Relaxed structures from a DFT study of interstitial H near the interface of SiO2 on Si(001) under 1.5% biaxial compression

They can include metastable forms and reference structures, such as a clean host or a free molecule. Learned potentials proposed many of the starting structures, and made any amorphous part.

A periodic cell (H7O69Si133, charge +1), relaxed in r2SCAN:
209
Lattice="10.7253 0 0 0 10.7253 0 0.5164 0.1638 30.357" pbc="T T T"
O 2.777 8.058 0.128
O 8.184 2.665 0.215
Si 4.359 4.026 0.591
Si 1.626 6.976 0.577
Si 3.891 9.176 0.592
Si 1.27 1.284 0.694
Si 7.143 1.515 0.76
Si 9.301 3.725 0.793
Si 7.33 7.247 0.755
Si 8.998 8.949 0.751
Si 2.777 5.301 1.82
Si 2.805 0.043 1.949
Si 5.492 8.078 1.943
Si 8.206 5.43 1.968
Si 0.099 8.075 1.969
Si 5.599 2.72 2.058
Si 8.183 10.672 2.115
Si 10.757 2.57 2.171
Si 4.169 1.361 3.344
Si 1.472 4.007 3.316
Si 4.154 6.64 3.256
Si 1.45 9.427 3.341
Si 6.891 4.093 3.413
Si 9.574 6.685 3.392
Si 6.737 9.407 3.427
Si 9.483 1.246 3.544
Si 2.816 8.022 4.642
Si 2.817 2.695 4.718
Si 0.16 5.32 4.744
Si 5.476 5.382 4.744
Si 8.157 8.035 4.722
Si 5.459 0.039 4.793
Si 8.167 2.693 4.801
Si 0.155 10.674 4.836
Si 1.471 1.361 6.127
Si 4.156 4.023 6.119
Si 1.519 6.668 6.066
Si 6.827 6.714 6.129
Si 4.127 9.355 6.091
Si 9.493 9.351 6.148
Si 6.818 1.362 6.167
Si 9.536 4.011 6.153
Si 10.838 7.942 7.431
Si 0.146 2.681 7.536
Si 5.485 2.704 7.524
Si 2.831 5.367 7.506
Si 8.171 5.36 7.499
Si 5.48 8.057 7.502
Si 8.165 10.718 7.524
Si 2.841 10.761 7.465
Si 1.652 9.171 8.669
Si 4.147 1.36 8.885
Si 9.455 1.393 8.903
Si 1.485 4.03 8.889
Si 6.827 4.045 8.902
Si 4.172 6.7 8.904
Si 9.523 6.676 8.891
Si 6.798 9.406 8.895
H 0.517 9.856 9.525
Si 8.152 8.035 10.216
Si 2.831 2.707 10.266
Si 8.132 2.72 10.317
Si 10.856 5.335 10.264
Si 5.509 5.373 10.291
Si 2.833 8.024 10.313
Si 5.466 10.77 10.266
Si 10.631 0.199 10.519
Si 1.455 6.666 11.649
Si 1.531 1.381 11.687
Si 6.75 1.389 11.685
Si 4.169 4.037 11.675
Si 9.525 4.034 11.68
Si 6.857 6.717 11.661
Si 9.389 9.338 11.694
Si 4.134 9.455 11.655
Si 10.873 2.685 13.04
Si 2.85 5.378 13.05
Si 10.778 7.966 12.984
Si 5.495 8.101 12.968
Si 8.026 10.694 13.011
Si 5.462 2.742 13.142
Si 8.191 5.377 13.066
Si 2.811 10.756 13.104
Si 9.428 1.296 14.258
Si 1.397 9.296 14.283
Si 1.535 4.005 14.416
Si 4.219 6.79 14.376
Si 4.129 1.389 14.55
Si 6.856 4.107 14.507
Si 9.499 6.696 14.5
Si 6.746 9.376 14.469
Si 10.719 10.591 15.573
Si 8.224 2.647 15.731
Si 2.769 8.069 15.685
Si 10.918 5.328 15.776
Si 5.696 5.688 15.837
Si 8.135 8.073 15.846
Si 3.001 2.921 15.949
Si 5.458 10.738 15.889
O 1.069 0.899 16.254
Si 9.937 3.611 16.984
Si 7.122 1.139 17.142
Si 4.172 4.556 17.061
Si 1.762 6.488 17.07
Si 3.885 9.503 17.117
Si 9.278 9.614 17.124
Si 0.802 1.982 17.437
O 2.319 2.575 17.458
Si 6.805 7.032 17.482
O 2.976 5.54 17.606
O 8.211 10.747 17.641
H 2.95 10.429 17.811
H 9.546 3.987 18.349
O 4.935 3.966 18.362
O 1.102 7.149 18.393
O 6.616 1.937 18.464
O 9.84 8.877 18.47
Si 5.252 8.412 18.621
O 10.979 1.167 18.719
Si 6.202 3.347 19.136
O 7.464 4.368 19.148
O 9.454 6.313 19.153
Si 10.489 7.565 19.181
Si 7.879 5.932 19.362
O 5.863 9.688 19.476
O 4.642 7.381 19.75
Si 10.707 1.219 20.315
O 5.732 3.094 20.638
O 9.128 1.158 20.709
O 10.918 7.972 20.679
O 0.602 2.603 20.826
O 7.615 6.261 20.94
O 0.687 10.619 20.93
O 4.505 0.791 20.986
Si 5.509 10.255 20.964
O 3.158 2.99 21.276
Si 4.441 7.521 21.363
Si 4.599 2.328 21.492
Si 10.777 9.29 21.606
O 6.873 10.753 21.642
O 1.425 4.912 21.722
O 2.921 7.141 21.73
Si 1.663 3.3 21.813
O 4.796 9.048 21.775
O 9.185 9.522 21.826
Si 8.44 0.232 21.862
O 5.399 6.526 22.187
Si 6.912 6.009 22.389
Si 2.226 5.987 22.62
O 6.926 4.452 22.845
O 5.108 2.473 23.025
O 0.794 9.077 23.009
O 8.653 0.899 23.311
O 1.379 2.69 23.28
O 3.372 5.146 23.393
O 7.59 6.87 23.579
Si 6.13 3.439 23.84
O 1.297 6.63 23.765
H 1.842 3.041 24.048
Si 0.645 8.03 24.225
O 9.831 7.75 24.532
O 7.127 2.51 24.697
Si 7.982 1.142 24.754
O 5.299 4.33 24.907
Si 3.845 5.021 24.923
Si 8.433 7.103 24.938
O 7.044 10.601 25.169
O 1.346 8.639 25.521
O 2.725 4.054 25.592
O 3.924 6.462 25.634
O 8.627 5.689 25.72
O 9.183 1.328 25.816
O 7.749 8.155 25.96
O 5.258 8.738 26.028
Si 6.737 9.389 26.202
H 2.818 10.547 26.281
O 0.728 2.6 26.46
Si 4.394 7.553 26.732
Si 2.083 9.371 26.751
Si 9.96 2.169 26.942
Si 2.009 3.465 26.91
Si 8.824 5.123 27.224
O 9.156 3.538 27.255
O 3.103 8.268 27.388
O 3.054 2.5 27.672
O 5.175 4.097 27.709
O 6.87 9.987 27.71
O 0.99 9.827 27.849
O 1.638 4.7 27.88
O 10.04 5.952 27.934
O 5.251 6.766 27.865
O 5.356 1.404 28.006
O 7.474 5.351 28.07
O 10.108 1.199 28.236
Si 4.512 2.741 28.312
Si 5.904 5.386 28.392
Si 6.093 0.185 28.781
Si 0.569 5.446 28.827
Si 10.8 10.619 28.904
O 9.714 9.59 29.536
O 1.337 6.643 29.594
O 5.015 10.006 29.587
H 7.572 7.178 29.678
O 7.122 0.854 29.824
O 4.4 3.001 29.912
O 10.73 4.381 29.899
O 5.69 5.273 30.007
H 2.293 2.434 30.096
O 0.941 0.34 30.194

A periodic cell (H7O69Si133, charge +1), relaxed in r2SCAN:
209
Lattice="10.7253 0 0 0 10.7253 0 0.5164 0.1638 30.357" pbc="T T T"
O 2.773 8.069 0.13
O 8.189 2.673 0.219
Si 4.35 4.033 0.594
Si 1.622 6.986 0.578
Si 3.886 9.187 0.594
Si 1.263 1.301 0.7
Si 8.988 8.959 0.748
Si 7.142 1.525 0.76
Si 9.304 3.735 0.797
Si 7.321 7.258 0.755
Si 2.77 5.31 1.825
Si 2.801 0.057 1.948
Si 5.484 8.089 1.947
Si 8.206 5.444 1.965
Si 0.089 8.087 1.964
Si 5.597 2.732 2.055
Si 8.178 10.682 2.116
Si 10.76 2.591 2.186
Si 4.165 1.377 3.341
Si 1.469 4.032 3.34
Si 4.146 6.65 3.259
Si 1.436 9.441 3.332
Si 6.889 4.108 3.406
Si 9.575 6.695 3.393
Si 6.73 9.421 3.429
Si 9.484 1.253 3.545
Si 2.789 8.026 4.63
Si 2.816 2.704 4.725
Si 5.474 5.391 4.743
Si 8.155 8.047 4.715
Si 5.444 0.048 4.793
Si 8.171 2.713 4.79
Si 0.164 5.358 4.772
Si 0.157 10.687 4.843
Si 1.48 1.366 6.141
Si 6.805 1.393 6.148
Si 4.153 4.038 6.122
Si 1.504 6.721 6.113
Si 6.829 6.728 6.123
Si 9.498 9.341 6.145
Si 4.064 9.388 6.066
Si 9.535 4.027 6.153
Si 5.405 8.051 7.436
Si 8.215 0.055 7.478
Si 0.141 2.687 7.532
Si 5.481 2.716 7.528
Si 2.83 5.381 7.512
Si 8.161 5.361 7.503
Si 0.146 8.034 7.507
Si 2.788 10.727 7.506
Si 6.605 9.617 8.679
Si 4.124 1.368 8.866
Si 9.523 1.356 8.93
Si 1.508 4.011 8.89
Si 6.847 4.027 8.909
Si 9.588 6.628 8.862
Si 4.159 6.72 8.92
Si 1.462 9.382 8.895
H 7.283 8.452 9.512
Si 5.431 0.084 10.296
Si 2.834 2.69 10.284
Si 8.176 2.694 10.308
Si 0.176 5.309 10.28
Si 5.52 5.366 10.281
Si 2.8 8.056 10.286
Si 10.874 10.726 10.28
Si 8.385 7.81 10.451
Si 1.509 1.333 11.655
Si 6.789 1.389 11.686
Si 4.188 4.026 11.672
Si 9.554 4.008 11.686
Si 6.851 6.633 11.738
Si 1.494 6.661 11.654
Si 4.138 9.419 11.654
Si 9.519 9.405 11.665
Si 10.909 2.655 13.031
Si 10.806 7.95 12.987
Si 5.518 8.096 12.981
Si 8.075 10.68 12.985
Si 5.485 2.731 13.142
Si 8.225 5.317 13.11
Si 2.877 5.364 13.055
Si 2.826 10.751 13.089
Si 9.455 1.285 14.255
Si 1.427 9.286 14.285
Si 1.558 3.985 14.412
Si 4.242 6.775 14.383
Si 4.149 1.373 14.542
Si 6.87 4.072 14.539
Si 9.524 6.684 14.506
Si 6.795 9.369 14.455
Si 10.74 10.577 15.573
Si 8.252 2.619 15.744
Si 2.792 8.054 15.691
Si 10.948 5.315 15.777
Si 5.718 5.677 15.848
Si 8.159 8.057 15.849
Si 3.026 2.906 15.947
Si 5.495 10.73 15.873
O 1.087 0.886 16.257
Si 9.964 3.601 16.985
Si 4.193 4.54 17.066
Si 1.786 6.474 17.08
Si 3.919 9.497 17.103
Si 9.304 9.598 17.128
Si 7.149 1.119 17.152
Si 0.826 1.969 17.439
O 2.345 2.558 17.458
Si 6.827 7.023 17.489
O 2.998 5.521 17.614
O 8.23 10.721 17.653
H 2.992 10.435 17.79
H 9.568 3.978 18.349
O 4.959 3.948 18.364
O 1.127 7.13 18.407
O 6.64 1.921 18.471
O 9.87 8.861 18.471
Si 5.272 8.409 18.621
O 11.001 1.158 18.723
Si 6.226 3.333 19.139
O 7.487 4.357 19.151
O 9.476 6.301 19.164
Si 10.514 7.552 19.19
Si 7.901 5.92 19.368
O 5.875 9.688 19.476
O 4.65 7.383 19.747
Si 10.728 1.216 20.318
O 5.757 3.083 20.643
O 9.148 1.16 20.711
O 10.935 7.968 20.688
O 0.623 2.601 20.825
O 7.631 6.253 20.943
O 0.704 10.616 20.937
O 4.516 0.789 20.991
Si 5.522 10.255 20.964
O 3.179 2.998 21.27
Si 4.452 7.521 21.361
Si 4.614 2.328 21.494
Si 10.79 9.288 21.612
O 6.887 10.756 21.637
O 1.438 4.913 21.726
O 2.932 7.144 21.732
Si 1.683 3.301 21.812
O 4.813 9.046 21.776
O 9.198 9.522 21.826
Si 8.454 0.233 21.861
O 5.409 6.521 22.18
Si 6.921 6.008 22.39
Si 2.237 5.991 22.624
O 6.935 4.452 22.85
O 5.116 2.475 23.029
O 0.8 9.078 23.02
O 8.661 0.899 23.312
O 1.404 2.685 23.277
O 3.384 5.15 23.396
O 7.592 6.873 23.581
Si 6.137 3.441 23.844
O 1.31 6.633 23.771
H 1.864 3.037 24.046
Si 0.65 8.03 24.234
O 9.836 7.741 24.534
O 7.135 2.512 24.7
Si 7.988 1.143 24.754
O 5.307 4.333 24.912
Si 3.853 5.023 24.927
Si 8.434 7.105 24.942
O 7.046 10.604 25.167
O 1.338 8.639 25.537
O 2.732 4.054 25.593
O 3.926 6.463 25.64
O 8.62 5.691 25.727
O 9.187 1.327 25.818
O 7.754 8.163 25.962
O 5.262 8.741 26.026
Si 6.739 9.394 26.201
H 2.815 10.551 26.28
O 0.727 2.607 26.456
Si 4.398 7.558 26.734
Si 2.083 9.376 26.759
Si 9.962 2.173 26.942
Si 2.009 3.471 26.909
Si 8.82 5.125 27.229
O 9.155 3.541 27.256
O 3.109 8.275 27.391
O 3.048 2.505 27.677
O 5.167 4.104 27.714
O 6.867 9.995 27.71
O 1.635 4.708 27.875
O 10.035 5.955 27.941
O 5.257 6.774 27.867
O 1.003 9.836 27.869
O 5.352 1.412 28.009
O 7.471 5.347 28.079
O 10.113 1.207 28.237
Si 4.506 2.747 28.316
Si 5.901 5.391 28.396
Si 6.093 0.194 28.782
Si 0.569 5.452 28.828
Si 10.8 10.628 28.912
O 9.709 9.598 29.533
O 1.338 6.648 29.593
O 5.017 10.014 29.59
H 7.56 7.186 29.68
O 7.122 0.864 29.823
O 4.391 3.008 29.916
O 10.736 4.385 29.902
O 5.68 5.281 30.011
H 2.279 2.442 30.09
O 0.921 0.354 30.215

A periodic cell (H7O69Si133, charge +1), relaxed in r2SCAN:
209
Lattice="10.7253 0 0 0 10.7253 0 0.5164 0.1638 30.357" pbc="T T T"
O 2.769 8.073 0.128
O 8.183 2.676 0.217
Si 4.349 4.033 0.593
Si 1.617 6.99 0.574
Si 3.883 9.19 0.592
Si 1.262 1.303 0.698
Si 8.99 8.961 0.749
Si 7.138 1.527 0.759
Si 9.298 3.74 0.792
Si 7.32 7.261 0.754
Si 2.764 5.313 1.818
Si 2.798 0.059 1.949
Si 5.483 8.095 1.944
Si 8.199 5.446 1.964
Si 0.092 8.091 1.967
Si 5.592 2.73 2.057
Si 8.175 10.683 2.114
Si 10.756 2.597 2.178
Si 4.136 6.656 3.25
Si 4.163 1.374 3.346
Si 1.469 4.032 3.333
Si 1.441 9.444 3.34
Si 6.883 4.109 3.406
Si 9.568 6.699 3.388
Si 6.726 9.425 3.43
Si 9.478 1.261 3.536
Si 2.809 8.041 4.644
Si 2.811 2.704 4.725
Si 5.455 5.391 4.728
Si 8.152 8.049 4.715
Si 5.442 0.049 4.802
Si 8.158 2.706 4.79
Si 0.16 5.36 4.759
Si 0.153 10.702 4.833
Si 1.483 1.363 6.143
Si 4.148 4.039 6.122
Si 9.543 4.016 6.134
Si 1.507 6.718 6.092
Si 6.796 6.734 6.103
Si 4.1 9.377 6.105
Si 9.476 9.379 6.136
Si 6.806 1.383 6.161
Si 8.117 5.325 7.444
Si 5.476 2.714 7.528
Si 10.846 2.67 7.53
Si 2.833 5.401 7.504
Si 0.175 8.078 7.46
Si 5.465 8.073 7.498
Si 2.796 10.725 7.51
Si 8.159 10.75 7.514
Si 9.311 6.901 8.652
Si 9.507 1.335 8.92
Si 4.129 1.362 8.874
Si 1.515 4 8.85
Si 6.834 4.03 8.918
Si 4.167 6.721 8.912
Si 1.459 9.395 8.909
Si 6.764 9.454 8.878
H 10.055 6.115 9.817
Si 8.097 8.099 10.229
Si 5.446 0.065 10.271
Si 2.833 2.687 10.286
Si 8.169 2.678 10.301
Si 5.508 5.374 10.287
Si 2.815 8.061 10.282
Si 10.853 10.722 10.293
Si 0.354 5.127 10.5
Si 9.487 9.351 11.614
Si 1.501 1.33 11.652
Si 6.779 1.372 11.684
Si 4.193 4.02 11.674
Si 9.518 3.95 11.748
Si 1.557 6.688 11.72
Si 6.867 6.7 11.653
Si 4.142 9.437 11.656
Si 10.783 7.953 12.977
Si 5.518 8.09 12.966
Si 8.093 10.663 12.962
Si 10.916 2.623 13.07
Si 5.49 2.726 13.14
Si 2.916 5.352 13.094
Si 8.209 5.375 13.073
Si 2.821 10.756 13.088
Si 9.445 1.258 14.268
Si 1.416 9.286 14.272
Si 1.561 3.983 14.428
Si 4.265 6.785 14.401
Si 6.796 9.369 14.437
Si 4.146 1.377 14.543
Si 6.873 4.097 14.509
Si 9.523 6.686 14.507
Si 10.743 10.565 15.585
Si 8.246 2.631 15.722
Si 2.788 8.061 15.681
Si 10.942 5.315 15.779
Si 8.155 8.065 15.845
Si 5.728 5.676 15.858
Si 5.496 10.727 15.861
Si 3.03 2.906 15.961
O 1.091 0.879 16.259
Si 9.959 3.594 16.978
Si 7.142 1.13 17.135
Si 4.192 4.548 17.074
Si 1.781 6.484 17.073
Si 3.92 9.499 17.095
Si 9.296 9.601 17.134
Si 0.824 1.964 17.439
O 2.342 2.555 17.466
Si 6.833 7.027 17.493
O 2.993 5.532 17.609
O 8.23 10.739 17.642
H 3 10.441 17.787
H 9.556 3.968 18.34
O 4.949 3.967 18.383
O 1.119 7.149 18.394
O 6.627 1.933 18.451
O 9.844 8.862 18.484
Si 5.269 8.409 18.616
O 10.997 1.154 18.722
Si 6.222 3.337 19.14
O 7.484 4.359 19.154
O 9.482 6.295 19.165
Si 10.508 7.554 19.19
Si 7.905 5.921 19.37
O 5.87 9.688 19.473
O 4.642 7.384 19.74
Si 10.727 1.212 20.318
O 5.763 3.07 20.644
O 9.148 1.157 20.712
O 10.936 7.966 20.687
O 0.626 2.597 20.823
O 7.637 6.254 20.946
O 0.705 10.613 20.938
O 4.513 0.782 20.997
Si 5.521 10.25 20.964
O 3.182 2.996 21.269
Si 4.449 7.517 21.355
Si 4.616 2.322 21.495
Si 10.791 9.285 21.613
O 6.887 10.751 21.635
O 1.439 4.909 21.725
O 2.929 7.142 21.73
Si 1.686 3.297 21.811
O 4.816 9.038 21.775
O 9.199 9.52 21.828
Si 8.454 0.23 21.861
O 5.405 6.509 22.166
Si 6.918 6.005 22.387
Si 2.236 5.988 22.622
O 6.936 4.45 22.85
O 5.117 2.473 23.03
O 0.801 9.074 23.021
O 8.658 0.898 23.311
O 1.409 2.681 23.276
O 3.384 5.149 23.395
O 7.576 6.875 23.583
Si 6.137 3.44 23.845
O 1.308 6.628 23.769
H 1.865 3.036 24.045
Si 0.645 8.023 24.232
O 9.83 7.733 24.521
O 7.136 2.513 24.701
Si 7.988 1.143 24.754
O 5.306 4.332 24.912
Si 3.853 5.024 24.927
Si 8.427 7.104 24.938
O 7.046 10.605 25.168
O 1.326 8.628 25.541
O 2.73 4.057 25.593
O 3.928 6.464 25.638
O 8.61 5.689 25.723
O 9.189 1.326 25.817
O 7.756 8.165 25.961
O 5.262 8.741 26.025
Si 6.739 9.395 26.202
H 2.807 10.545 26.266
O 0.725 2.612 26.457
Si 4.397 7.558 26.733
Si 2.078 9.373 26.755
Si 9.961 2.174 26.941
Si 2.007 3.474 26.909
Si 8.817 5.125 27.225
O 9.15 3.541 27.254
O 3.107 8.276 27.388
O 3.048 2.507 27.675
O 5.167 4.106 27.713
O 6.866 9.995 27.71
O 1.636 4.711 27.876
O 10.034 5.957 27.929
O 5.255 6.776 27.868
O 1.002 9.839 27.866
O 5.351 1.413 28.005
O 7.471 5.35 28.08
O 10.111 1.208 28.237
Si 4.506 2.749 28.314
Si 5.9 5.393 28.396
Si 6.09 0.196 28.78
Si 0.565 5.457 28.823
Si 10.8 10.63 28.911
O 9.71 9.599 29.534
O 1.329 6.656 29.589
O 5.012 10.018 29.588
H 7.559 7.192 29.678
O 7.12 0.867 29.82
O 4.392 3.008 29.914
O 10.727 4.393 29.896
O 5.68 5.281 30.012
H 2.28 2.443 30.088
O 0.922 0.355 30.212

A periodic cell (H7O69Si133, net moment 1 μB), relaxed in r2SCAN:
209
Lattice="10.7253 0 0 0 10.7253 0 0.5164 0.1638 30.357" pbc="T T T"
O 2.789 8.072 0.121
O 8.202 2.676 0.213
Si 4.368 4.04 0.605
Si 1.638 6.991 0.585
Si 3.908 9.186 0.589
Si 1.284 1.316 0.699
Si 7.339 7.282 0.749
Si 7.157 1.532 0.769
Si 9.315 3.742 0.793
Si 9.013 8.973 0.759
Si 2.788 5.319 1.835
Si 2.837 0.071 1.926
Si 8.222 5.464 1.944
Si 0.117 8.098 1.973
Si 5.5 8.094 1.953
Si 5.617 2.742 2.063
Si 8.198 10.694 2.124
Si 0.047 2.599 2.181
Si 4.186 1.379 3.343
Si 1.483 4.036 3.344
Si 4.165 6.655 3.275
Si 1.497 9.449 3.32
Si 6.911 4.142 3.389
Si 9.586 6.702 3.389
Si 6.747 9.427 3.432
Si 9.504 1.264 3.549
Si 2.833 2.703 4.729
Si 2.829 8.04 4.661
Si 8.163 8.047 4.721
Si 5.458 0.044 4.801
Si 8.189 2.747 4.769
Si 0.173 5.368 4.771
Si 5.493 5.395 4.753
Si 0.21 10.696 4.811
Si 1.504 1.365 6.149
Si 6.81 1.441 6.103
Si 4.164 4.035 6.131
Si 1.508 6.729 6.119
Si 6.844 6.725 6.141
Si 9.56 9.345 6.094
Si 4.119 9.382 6.12
Si 9.552 4.032 6.157
Si 8.428 0.264 7.243
Si 0.167 2.699 7.535
Si 5.484 2.703 7.54
Si 2.821 5.372 7.509
Si 8.176 5.358 7.507
Si 0.131 8.024 7.516
Si 5.437 8.019 7.5
Si 2.798 10.716 7.519
H 7.498 10.098 8.239
Si 4.137 1.341 8.88
Si 9.555 1.386 8.934
Si 1.499 4.029 8.904
Si 6.841 4.029 8.912
Si 4.138 6.692 8.923
Si 9.521 6.679 8.888
Si 1.449 9.377 8.899
Si 6.571 9.169 9.166
Si 2.822 2.674 10.284
Si 8.15 2.676 10.307
Si 10.853 5.331 10.269
Si 5.5 5.354 10.293
Si 2.783 8.046 10.291
Si 8.163 7.955 10.302
Si 10.839 10.698 10.291
Si 5.392 10.765 10.343
Si 9.46 9.349 11.631
Si 1.477 1.322 11.651
Si 6.766 1.365 11.692
Si 4.172 4.007 11.676
Si 9.522 4.008 11.679
Si 1.464 6.654 11.653
Si 6.842 6.658 11.706
Si 4.076 9.42 11.697
Si 10.879 2.653 13.021
Si 2.854 5.354 13.048
Si 10.767 7.944 12.974
Si 5.487 8.081 12.976
Si 8.07 10.66 12.976
Si 5.463 2.714 13.148
Si 8.182 5.322 13.093
Si 2.762 10.744 13.119
Si 9.431 1.277 14.252
Si 1.371 9.269 14.297
Si 1.532 3.977 14.406
Si 4.213 6.768 14.383
Si 6.767 9.361 14.446
Si 4.116 1.362 14.546
Si 6.846 4.067 14.533
Si 9.496 6.67 14.496
Si 10.703 10.57 15.582
Si 8.223 2.609 15.737
Si 2.76 8.047 15.688
Si 10.92 5.307 15.77
Si 5.689 5.666 15.845
Si 8.136 8.05 15.838
Si 3.002 2.904 15.942
Si 5.467 10.718 15.869
O 1.066 0.859 16.274
Si 9.937 3.589 16.975
Si 7.118 1.11 17.145
Si 4.164 4.537 17.064
Si 1.759 6.465 17.071
Si 3.894 9.485 17.102
Si 9.265 9.592 17.127
Si 0.804 1.965 17.432
O 2.32 2.555 17.456
Si 6.803 7.017 17.477
O 2.968 5.515 17.622
O 8.189 10.709 17.667
H 2.976 10.418 17.81
H 9.549 3.961 18.343
O 4.924 3.946 18.372
O 1.1 7.127 18.401
O 6.609 1.916 18.468
O 9.834 8.857 18.477
Si 5.255 8.399 18.613
O 10.991 1.169 18.734
Si 6.197 3.329 19.131
O 7.459 4.351 19.154
O 9.454 6.29 19.162
Si 10.486 7.545 19.179
Si 7.875 5.918 19.352
O 5.859 9.675 19.483
O 4.641 7.373 19.752
Si 10.71 1.209 20.321
O 5.736 3.078 20.642
O 9.128 1.143 20.707
O 10.913 7.955 20.681
O 0.596 2.585 20.864
O 7.613 6.253 20.935
O 0.687 10.606 20.936
O 4.506 0.778 21.004
Si 5.51 10.242 20.966
O 3.16 2.978 21.289
Si 4.443 7.513 21.361
Si 4.604 2.318 21.498
Si 10.777 9.274 21.605
O 6.874 10.738 21.649
O 1.427 4.899 21.741
O 2.923 7.133 21.734
Si 1.668 3.287 21.834
O 4.797 9.037 21.784
O 9.187 9.511 21.837
Si 8.442 0.221 21.86
O 5.4 6.517 22.189
Si 6.915 6.005 22.381
Si 2.232 5.98 22.628
O 6.934 4.448 22.843
O 5.114 2.471 23.032
O 0.8 9.064 23.008
O 8.659 0.901 23.305
O 1.4 2.685 23.308
O 3.384 5.143 23.397
O 7.591 6.866 23.577
Si 6.138 3.439 23.839
O 1.31 6.624 23.779
H 1.868 3.047 24.067
Si 0.651 8.025 24.229
O 9.836 7.742 24.527
O 7.138 2.513 24.696
Si 7.997 1.147 24.75
O 5.314 4.334 24.908
Si 3.862 5.027 24.926
Si 8.435 7.102 24.935
O 7.059 10.606 25.165
O 1.341 8.643 25.526
O 2.743 4.063 25.598
O 3.945 6.473 25.627
O 8.628 5.692 25.722
O 9.203 1.339 25.805
O 7.756 8.161 25.954
O 5.27 8.753 26.037
Si 6.752 9.4 26.204
H 2.828 10.544 26.269
O 0.742 2.616 26.463
Si 4.408 7.561 26.734
Si 2.089 9.375 26.751
Si 9.974 2.179 26.939
Si 2.025 3.477 26.917
O 9.162 3.545 27.248
Si 8.835 5.131 27.227
O 3.11 8.269 27.381
O 3.071 2.509 27.673
O 5.193 4.104 27.712
O 6.897 10.008 27.705
O 1.658 4.716 27.879
O 10.059 5.958 27.925
O 5.266 6.772 27.862
O 1.007 9.843 27.853
O 5.367 1.411 28.013
O 7.488 5.36 28.077
O 10.118 1.207 28.227
Si 4.527 2.751 28.321
Si 5.918 5.394 28.4
Si 6.114 0.194 28.786
Si 0.584 5.457 28.831
Si 10.816 10.637 28.91
O 9.732 9.609 29.538
O 1.35 6.653 29.596
O 5.044 9.993 29.572
H 7.571 7.226 29.671
O 7.137 0.869 29.827
O 4.41 3.018 29.916
O 10.74 4.382 29.885
O 5.697 5.286 30.011
H 2.292 2.466 30.092
O 0.956 0.372 30.191
